Relaxed crystal structures

Cu3Si2Bi3 (P63/mmc), relaxed in r2SCAN+rVV10:
{"group": "P6_3/mmc", "cell": {"a": 3.76, "c": 26.475}, "sites": [["Cu", "2c", "1/3", "2/3", 0.25], ["Cu", "4f", "1/3", "2/3", 0.1619], ["Si", "4e", 0, 0, 0.2036], ["Bi", "2a", 0, 0, 0], ["Bi", "4f", "1/3", "2/3", 0.6]]}

Cu3Si2Bi3 (Pm), relaxed in r2SCAN+rVV10:
{"group": "Pm", "cell": {"a": 5.138, "b": 4.155, "c": 80.281, "beta": 89.63}, "sites": [["Cu", "1a", 0, 0, 0], ["Cu", "1a", 0.5069, 0, -0.0004], ["Cu", "1b", 0.2522, 0.5, 0.0087], ["Si", "1b", 0.7579, 0.5, 0.0089], ["Si", "1a", 0.2475, 0, 0.0273], ["Cu", "1a", 0.7468, 0, 0.0269], ["Cu", "1b", 0.0007, 0.5, 0.036], ["Cu", "1b", 0.4977, 0.5, 0.0358], ["Cu", "1a", -0.0057, 0, 0.0543], ["Cu", "1a", 0.4916, 0, 0.0542], ["Cu", "1b", 0.2435, 0.5, 0.0637], ["Si", "1b", 0.7434, 0.5, 0.0624], ["Si", "1a", 0.2405, 0, 0.0822], ["Cu", "1a", 0.7395, 0, 0.0809], ["Cu", "1b", -0.0109, 0.5, 0.0904], ["Cu", "1b", 0.4884, 0.5, 0.0905], ["Cu", "1a", -0.0119, 0, 0.1086], ["Cu", "1a", 0.487, 0, 0.1086], ["Cu", "1b", 0.2361, 0.5, 0.1183], ["Si", "1b", 0.7366, 0.5, 0.1169], ["Si", "1a", 0.2338, 0, 0.1367], ["Cu", "1a", 0.7338, 0, 0.1352], ["Cu", "1b", -0.0173, 0.5, 0.1448], ["Cu", "1b", 0.4843, 0.5, 0.1449], ["Cu", "1a", -0.0203, 0, 0.163], ["Cu", "1a", 0.4801, 0, 0.1632], ["Cu", "1b", 0.2279, 0.5, 0.1726], ["Si", "1b", 0.7313, 0.5, 0.1714], ["Si", "1a", 0.2277, 0, 0.1912], ["Cu", "1a", 0.7303, 0, 0.1898], ["Cu", "1b", -0.0263, 0.5, 0.1994], ["Cu", "1b", 0.478, 0.5, 0.1991], ["Cu", "1a", -0.0246, 0, 0.2181], ["Cu", "1a", 0.4879, 0, 0.2176], ["Cu", "1b", 0.2255, 0.5, 0.2263], ["Si", "1b", 0.7248, 0.5, 0.2266], ["Si", "1a", 0.2447, 0, 0.2437], ["Cu", "1a", 0.7299, 0, 0.2474], ["Cu", "1b", -0.0324, 0.5, 0.2533], ["Cu", "1b", 0.4659, 0.5, 0.2535], ["Si", "1a", 0.9438, 0, 0.275], ["Si", "1b", 0.2037, 0.5, 0.278], ["Si", "1a", 0.6902, 0, 0.2996], ["Si", "1b", 0.4581, 0.5, 0.3014], ["Si", "1a", 0.9506, 0, 0.3238], ["Si", "1b", 0.1856, 0.5, 0.3248], ["Si", "1a", 0.6831, 0, 0.3477], ["Si", "1b", 0.451, 0.5, 0.3484], ["Si", "1a", 0.9464, 0, 0.3713], ["Si", "1b", 0.1816, 0.5, 0.3718], ["Bi", "1a", 0.7662, 0, 0.4032], ["Bi", "1b", 0.3501, 0.5, 0.4038], ["Bi", "1a", 0.8397, 0, 0.4474], ["Bi", "1b", 0.2538, 0.5, 0.4479], ["Bi", "1a", 0.7558, 0, 0.4863], ["Bi", "1b", 0.3333, 0.5, 0.4868], ["Bi", "1a", -0.1666, 0, 0.5273], ["Bi", "1b", 0.2498, 0.5, 0.5275], ["Bi", "1a", -0.2508, 0, 0.5671], ["Bi", "1b", 0.3305, 0.5, 0.5676], ["Bi", "1a", -0.1711, 0, 0.6076], ["Bi", "1b", 0.2475, 0.5, 0.6077], ["Bi", "1b", 0.3303, 0.5, 0.6481], ["Bi", "1a", 0.7482, 0, 0.6474], ["Bi", "1b", 0.2498, 0.5, 0.6881], ["Bi", "1a", 0.8314, 0, 0.6879], ["Bi", "1b", 0.3329, 0.5, 0.7287], ["Bi", "1a", 0.7512, 0, 0.7276], ["Bi", "1a", 0.836, 0, 0.7681], ["Bi", "1b", 1.2542, 0.5, 0.7686], ["Bi", "1a", 0.7567, 0, 0.8078], ["Bi", "1b", 0.3379, 0.5, 0.8095], ["Bi", "1a", 0.844, 0, 0.848], ["Bi", "1b", 0.2616, 0.5, 0.8491], ["Bi", "1a", 0.7625, 0, 0.8879], ["Bi", "1b", 0.3422, 0.5, 0.8909], ["Bi", "1a", 0.8478, 0, 0.9275], ["Bi", "1b", 0.2654, 0.5, 0.93], ["Bi", "1a", 0.7756, 0, 0.9679], ["Bi", "1b", 0.3286, 0.5, 0.9749]]}

Cu3Si2Bi3 (P1), relaxed in r2SCAN+rVV10:
{"group": "P1", "cell": {"a": 5.116, "b": 4.333, "c": 78.515, "alpha": 91.63, "beta": 89.28, "gamma": 90.08}, "sites": [["Si", "1a", 0.25, 0.672, 0], ["Cu", "1a", 0.75, 0.663, -0.0006], ["Cu", "1a", 0.0025, 0.1703, -0.0013], ["Cu", "1a", 0.496, 0.1693, -0.0014], ["Cu", "1a", 0.2451, 0.354, 0.0256], ["Si", "1a", 0.7456, 0.3332, 0.0257], ["Cu", "1a", -0.0051, 0.8476, 0.0255], ["Cu", "1a", 0.4951, 0.8484, 0.0254], ["Si", "1a", 0.2403, 0.7062, 0.0517], ["Cu", "1a", 0.7401, 0.6842, 0.0517], ["Cu", "1a", -0.01, 0.1934, 0.0518], ["Cu", "1a", 0.4909, 0.1925, 0.0518], ["Cu", "1a", 0.236, 0.382, 0.078], ["Si", "1a", 0.7349, 0.358, 0.0779], ["Cu", "1a", -0.0149, 0.8707, 0.0779], ["Cu", "1a", 0.486, 0.872, 0.0779], ["Si", "1a", 0.2303, 0.7317, 0.1041], ["Cu", "1a", 0.7308, 0.7093, 0.1041], ["Cu", "1a", -0.0201, 0.219, 0.1041], ["Cu", "1a", 0.4807, 0.219, 0.1042], ["Cu", "1a", 0.2252, 0.4059, 0.1303], ["Si", "1a", 0.7255, 0.3836, 0.1303], ["Cu", "1a", -0.0249, 0.8967, 0.1303], ["Cu", "1a", 0.4749, 0.8957, 0.1303], ["Si", "1a", 0.2199, 0.7575, 0.1565], ["Cu", "1a", 0.718, 0.7333, 0.1565], ["Cu", "1a", -0.0295, 0.2444, 0.1565], ["Cu", "1a", 0.4698, 0.2436, 0.1566], ["Cu", "1a", 0.2146, 0.4308, 0.1827], ["Si", "1a", 0.7173, 0.4102, 0.1827], ["Cu", "1a", -0.0345, 0.9237, 0.1826], ["Cu", "1a", 0.4666, 0.921, 0.1828], ["Si", "1a", 0.2115, 0.7822, 0.2084], ["Cu", "1a", 0.7128, 0.7606, 0.2092], ["Cu", "1a", -0.0395, 0.2637, 0.2093], ["Cu", "1a", 0.4595, 0.2752, 0.2089], ["Cu", "1a", 0.195, 0.4592, 0.2354], ["Si", "1a", 0.7169, 0.4374, 0.2351], ["Cu", "1a", -0.0497, 0.94, 0.2362], ["Cu", "1a", 0.4574, 0.9563, 0.2349], ["Si", "1a", 0.4587, 0.3061, 0.2604], ["Si", "1a", 0.2234, 0.8038, 0.2602], ["Si", "1a", 0.7279, 0.3368, 0.2843], ["Si", "1a", 0.9491, 0.8384, 0.2841], ["Si", "1a", 0.4449, 0.3475, 0.3081], ["Si", "1a", 0.2207, 0.8473, 0.3081], ["Si", "1a", 0.9381, -0.1396, 0.3319], ["Si", "1a", 0.7189, 0.3603, 0.3319], ["Si", "1a", 0.2116, -0.1279, 0.3554], ["Si", "1a", 0.4363, 0.3723, 0.3554], ["Bi", "1a", 1.0219, -0.1106, 0.388], ["Bi", "1a", 0.6137, 0.3888, 0.388], ["Bi", "1a", 1.1067, -0.089, 0.4331], ["Bi", "1a", 0.5139, 0.4117, 0.4331], ["Bi", "1a", 1.0095, -0.068, 0.4728], ["Bi", "1a", 0.5942, 0.4313, 0.4727], ["Bi", "1a", 0.0888, -0.0471, 0.5147], ["Bi", "1a", 0.497, 0.4535, 0.5148], ["Bi", "1a", 0.9894, -0.0255, 0.5554], ["Bi", "1a", 0.5777, 0.4738, 0.5554], ["Bi", "1a", 0.0686, -0.005, 0.5965], ["Bi", "1a", 0.479, 0.4957, 0.5967], ["Bi", "1a", -0.0315, 0.0168, 0.6376], ["Bi", "1a", 0.5582, 0.5162, 0.6377], ["Bi", "1a", 0.0474, 0.0374, 0.6786], ["Bi", "1a", 0.4584, 0.5381, 0.6788], ["Bi", "1a", -0.0538, 0.0593, 0.7198], ["Bi", "1a", 0.5358, 0.5588, 0.7198], ["Bi", "1a", 0.0239, 0.08, 0.7606], ["Bi", "1a", 0.4343, 0.5808, 0.761], ["Bi", "1a", -0.0792, 0.1021, 0.8019], ["Bi", "1a", 0.5092, 0.6018, 0.8021], ["Bi", "1a", -0.0038, 0.1228, 0.8425], ["Bi", "1a", 0.4048, 0.6234, 0.8431], ["Bi", "1a", -0.112, 0.1473, 0.8843], ["Bi", "1a", 0.4729, 0.6476, 0.8848], ["Bi", "1a", -0.0374, 0.1646, 0.9239], ["Bi", "1a", 0.3718, 0.6639, 0.9249], ["Bi", "1a", 0.2569, -0.074, 0.9668], ["Bi", "1a", 0.7541, 0.3518, 0.9679]]}

Cu3Si2Bi3 (P-31m), relaxed in r2SCAN+rVV10:
{"group": "P-31m", "cell": {"a": 7.934, "c": 6.207}, "sites": [["Si", "4h", "1/3", "2/3", 0.1894], ["Bi", "6k", 0.2609, 0, 0.2758], ["Cu", "6k", 0.4108, 0, 0.6867]]}

Cu3Si2Bi3 (P1), relaxed in r2SCAN+rVV10:
{"group": "P1", "cell": {"a": 5.099, "b": 4.338, "c": 47.168, "alpha": 90.24, "beta": 89.1, "gamma": 90.08}, "sites": [["Si", "1a", 0.25, 0.672, 0.001], ["Cu", "1a", 0.7502, 0.6634, -0.0004], ["Cu", "1a", 0.0038, 0.1697, -0.0015], ["Cu", "1a", 0.4987, 0.17, -0.0013], ["Cu", "1a", 0.2453, 0.3444, 0.0434], ["Si", "1a", 0.7452, 0.3261, 0.0439], ["Cu", "1a", -0.006, 0.8396, 0.0432], ["Cu", "1a", 0.4951, 0.8384, 0.0433], ["Si", "1a", 0.2397, 0.6862, 0.0871], ["Cu", "1a", 0.738, 0.6661, 0.0871], ["Cu", "1a", -0.0098, 0.1747, 0.0871], ["Cu", "1a", 0.4893, 0.174, 0.0872], ["Cu", "1a", 0.2338, 0.3541, 0.1308], ["Si", "1a", 0.7363, 0.3345, 0.1308], ["Cu", "1a", -0.0161, 0.8467, 0.1307], ["Cu", "1a", 0.4868, 0.8446, 0.1311], ["Si", "1a", 0.2303, 0.6953, 0.1735], ["Cu", "1a", 0.7314, 0.6756, 0.1752], ["Cu", "1a", -0.0206, 0.1775, 0.1752], ["Cu", "1a", 0.4786, 0.1894, 0.1745], ["Cu", "1a", 0.2137, 0.3645, 0.2187], ["Si", "1a", 0.7346, 0.3427, 0.218], ["Cu", "1a", 0.9691, 0.845, 0.2202], ["Cu", "1a", 0.4753, 0.8629, 0.2179], ["Si", "1a", 0.4756, 0.2015, 0.2606], ["Si", "1a", 0.2445, 0.6989, 0.26], ["Si", "1a", 0.7529, 0.2232, 0.2995], ["Si", "1a", -0.039, 0.725, 0.2991], ["Si", "1a", 0.4603, 0.2229, 0.3378], ["Si", "1a", 0.2398, 0.7225, 0.3378], ["Bi", "1a", 0.0482, 0.7271, 0.3921], ["Bi", "1a", 0.6389, 0.2263, 0.3922], ["Bi", "1a", 0.1411, 0.7241, 0.4669], ["Bi", "1a", 0.549, 0.2251, 0.4665], ["Bi", "1a", 0.0498, 0.7279, 0.533], ["Bi", "1a", 0.6337, 0.2269, 0.533], ["Bi", "1a", 0.1339, 0.7304, 0.603], ["Bi", "1a", 0.5433, 0.2314, 0.6021], ["Bi", "1a", 0.0447, 0.735, 0.6708], ["Bi", "1a", 0.6317, 0.2339, 0.6704], ["Bi", "1a", 0.1336, 0.7372, 0.7396], ["Bi", "1a", 0.5438, 0.2386, 0.7381], ["Bi", "1a", 0.0531, 0.745, 0.8084], ["Bi", "1a", 0.6378, 0.2432, 0.8076], ["Bi", "1a", 0.14, 0.7419, 0.8757], ["Bi", "1a", 0.5498, 0.2441, 0.8736], ["Bi", "1a", 0.2513, 0.9335, 0.9452], ["Bi", "1a", 0.7553, 0.3597, 0.9472]]}

Cu3Si2Bi3 (P1), relaxed in r2SCAN+rVV10:
{"group": "P1", "cell": {"a": 5.064, "b": 4.334, "c": 79.565, "alpha": 89.92, "beta": 88.01, "gamma": 89.96}, "sites": [["Si", "1a", 0.255, 0.667, 0], ["Cu", "1a", 0.7552, 0.6526, -0.0011], ["Cu", "1a", 0.0209, 0.1595, -0.0006], ["Si", "1a", 0.5263, 0.158, -0.007], ["Cu", "1a", 0.2624, 0.3372, 0.0255], ["Si", "1a", 0.7581, 0.3208, 0.0263], ["Cu", "1a", 0.0049, 0.8268, 0.026], ["Cu", "1a", 0.5072, 0.8342, 0.0253], ["Si", "1a", 0.2437, 0.6738, 0.0522], ["Cu", "1a", 0.7431, 0.6536, 0.0522], ["Cu", "1a", -0.0053, 0.1636, 0.0522], ["Cu", "1a", 0.4923, 0.1611, 0.0517], ["Cu", "1a", 0.2301, 0.3393, 0.0781], ["Si", "1a", 0.7288, 0.3188, 0.078], ["Cu", "1a", -0.0214, 0.8286, 0.0782], ["Cu", "1a", 0.4796, 0.8317, 0.0781], ["Si", "1a", 0.2152, 0.6761, 0.104], ["Cu", "1a", 0.7155, 0.6547, 0.1042], ["Cu", "1a", -0.0346, 0.164, 0.104], ["Cu", "1a", 0.4656, 0.1639, 0.104], ["Cu", "1a", 0.202, 0.3403, 0.13], ["Si", "1a", 0.7001, 0.317, 0.1299], ["Cu", "1a", -0.049, 0.8296, 0.13], ["Cu", "1a", 0.4497, 0.8321, 0.13], ["Si", "1a", 0.1848, 0.6763, 0.156], ["Cu", "1a", 0.6858, 0.6537, 0.1559], ["Cu", "1a", -0.0652, 0.1631, 0.1557], ["Cu", "1a", 0.436, 0.1635, 0.1562], ["Cu", "1a", 0.1673, 0.3388, 0.1817], ["Si", "1a", 0.671, 0.3182, 0.1823], ["Cu", "1a", -0.0798, 0.8321, 0.182], ["Cu", "1a", 0.4201, 0.8262, 0.1819], ["Si", "1a", 0.1549, 0.6694, 0.208], ["Cu", "1a", 0.6527, 0.6575, 0.2081], ["Cu", "1a", -0.0927, 0.162, 0.2082], ["Cu", "1a", 0.4039, 0.1651, 0.2077], ["Cu", "1a", 0.1369, 0.3368, 0.2336], ["Cu", "1a", 0.6413, 0.3203, 0.235], ["Cu", "1a", 0.8843, 0.821, 0.234], ["Cu", "1a", 0.3903, 0.8333, 0.2338], ["Si", "1a", 0.3628, 0.1488, 0.2583], ["Si", "1a", 0.1113, 0.6492, 0.2581], ["Si", "1a", 0.6138, 0.162, 0.2823], ["Si", "1a", -0.1624, 0.6616, 0.2823], ["Si", "1a", 0.3252, 0.1601, 0.3061], ["Si", "1a", 0.0997, 0.6602, 0.3061], ["Si", "1a", 0.5899, 0.1601, 0.3298], ["Si", "1a", -0.1908, 0.6601, 0.3297], ["Si", "1a", 0.2983, 0.1594, 0.353], ["Si", "1a", 0.0738, 0.6595, 0.3531], ["Bi", "1a", -0.125, 0.6586, 0.3852], ["Bi", "1a", 0.4638, 0.1589, 0.3853], ["Bi", "1a", -0.0469, 0.6581, 0.4296], ["Bi", "1a", 0.3646, 0.1577, 0.4295], ["Bi", "1a", -0.143, 0.6568, 0.4686], ["Bi", "1a", 0.4377, 0.1571, 0.469], ["Bi", "1a", -0.0703, 0.6557, 0.5105], ["Bi", "1a", 0.3428, 0.1553, 0.5099], ["Bi", "1a", -0.1646, 0.6541, 0.5502], ["Bi", "1a", 0.4195, 0.1544, 0.5507], ["Bi", "1a", -0.0857, 0.6531, 0.5917], ["Bi", "1a", 0.3297, 0.1527, 0.5908], ["Bi", "1a", -0.1728, 0.6514, 0.6314], ["Bi", "1a", 0.4121, 0.1517, 0.6321], ["Bi", "1a", -0.0885, 0.6505, 0.673], ["Bi", "1a", 0.3274, 0.1501, 0.672], ["Bi", "1a", -0.1681, 0.6487, 0.7126], ["Bi", "1a", 0.416, 0.149, 0.7136], ["Bi", "1a", -0.0779, 0.6477, 0.7544], ["Bi", "1a", 0.3382, 0.1473, 0.7532], ["Bi", "1a", -0.1508, 0.6459, 0.7938], ["Bi", "1a", 0.4329, 0.1463, 0.7951], ["Bi", "1a", -0.0526, 0.6449, 0.836], ["Bi", "1a", 0.3646, 0.1444, 0.8346], ["Bi", "1a", -0.1178, 0.643, 0.8752], ["Bi", "1a", 0.4665, 0.1435, 0.8765], ["Bi", "1a", -0.0011, 0.6422, 0.9182], ["Bi", "1a", 0.4178, 0.1414, 0.916], ["Bi", "1a", -0.0551, 0.6374, 0.9572], ["Bi", "1a", 0.5273, 0.1382, 0.9576]]}

Cu3Si2Bi3 (Pm), relaxed in r2SCAN+rVV10:
{"group": "Pm", "cell": {"a": 5.12, "b": 4.147, "c": 48.393, "beta": 89.88}, "sites": [["Cu", "1a", 0, 0, 0], ["Cu", "1a", 0.507, 0, -0.0005], ["Cu", "1b", 0.2532, 0.5, 0.0146], ["Si", "1b", 0.7581, 0.5, 0.015], ["Si", "1a", 0.2508, 0, 0.0456], ["Cu", "1a", 0.7492, 0, 0.0447], ["Cu", "1b", 0.0032, 0.5, 0.0598], ["Cu", "1b", 0.5019, 0.5, 0.0598], ["Cu", "1a", 0.9992, 0, 0.0904], ["Cu", "1a", 0.4974, 0, 0.0905], ["Cu", "1b", 0.2475, 0.5, 0.106], ["Si", "1b", 0.751, 0.5, 0.1042], ["Si", "1a", 0.2478, 0, 0.137], ["Cu", "1a", 0.7503, 0, 0.1349], ["Cu", "1b", 0.9949, 0.5, 0.1507], ["Cu", "1b", 0.4983, 0.5, 0.1502], ["Cu", "1a", 0.998, 0, 0.1818], ["Cu", "1a", 0.5091, 0, 0.1809], ["Cu", "1b", 0.2487, 0.5, 0.1957], ["Si", "1b", 0.7476, 0.5, 0.196], ["Si", "1a", 0.2692, 0, 0.2245], ["Cu", "1a", 0.7546, 0, 0.2303], ["Cu", "1b", 0.9926, 0.5, 0.2404], ["Cu", "1b", 0.4913, 0.5, 0.241], ["Si", "1a", 0.9708, 0, 0.2762], ["Si", "1b", 0.2298, 0.5, 0.2816], ["Si", "1a", 0.7151, 0, 0.3167], ["Si", "1b", 0.4888, 0.5, 0.3204], ["Si", "1a", 0.9794, 0, 0.356], ["Si", "1b", 0.214, 0.5, 0.3585], ["Bi", "1a", 0.7977, 0, 0.4093], ["Bi", "1b", 0.3801, 0.5, 0.4119], ["Bi", "1a", 0.8539, 0, 0.4821], ["Bi", "1b", 0.2701, 0.5, 0.4845], ["Bi", "1a", 0.7712, 0, 0.5468], ["Bi", "1b", 0.3468, 0.5, 0.5494], ["Bi", "1a", 0.8464, 0, 0.6148], ["Bi", "1b", 0.2652, 0.5, 0.6169], ["Bi", "1a", 0.7642, 0, 0.6808], ["Bi", "1b", 0.3431, 0.5, 0.684], ["Bi", "1a", 0.8457, 0, 0.7476], ["Bi", "1b", 0.2655, 0.5, 0.7504], ["Bi", "1a", 0.7626, 0, 0.8138], ["Bi", "1b", 0.3411, 0.5, 0.8191], ["Bi", "1a", 0.8456, 0, 0.8796], ["Bi", "1b", 0.2655, 0.5, 0.8847], ["Bi", "1a", 0.7701, 0, 0.9467], ["Bi", "1b", 0.3216, 0.5, 0.9582]]}

Cu3Si2Bi3 (P21/c), relaxed in r2SCAN+rVV10:
{"group": "P2_1/c", "cell": {"a": 47.655, "b": 4.414, "c": 6.429, "beta": 92.22}, "sites": [["Cu", "4e", 0.0084, 0.0896, 0.3269], ["Cu", "4e", 0.0424, 0.0857, 0.6435], ["Cu", "4e", 0.0597, 0.5934, 0.7977], ["Cu", "4e", 0.0769, 0.083, 0.9547], ["Cu", "4e", 0.1108, 0.1024, 0.2706], ["Cu", "4e", 0.1266, 0.6219, 0.4279], ["Si", "4e", 0.0266, 0.5805, 0.4851], ["Si", "4e", 0.0933, 0.5677, 0.1145], ["Si", "4e", 0.1591, 0.5142, 0.7673], ["Si", "4e", 0.1747, 0.0309, 0.9208], ["Bi", "4e", 0.227, 0.7305, 0.4244], ["Bi", "4e", 0.2762, 0.2154, 0.9498], ["Bi", "4e", 0.3263, 0.7236, 0.4559], ["Bi", "4e", 0.3757, 0.2204, 0.97], ["Bi", "4e", 0.4255, 0.7216, 0.481], ["Bi", "4e", 0.4751, 0.221, 0.994]]}
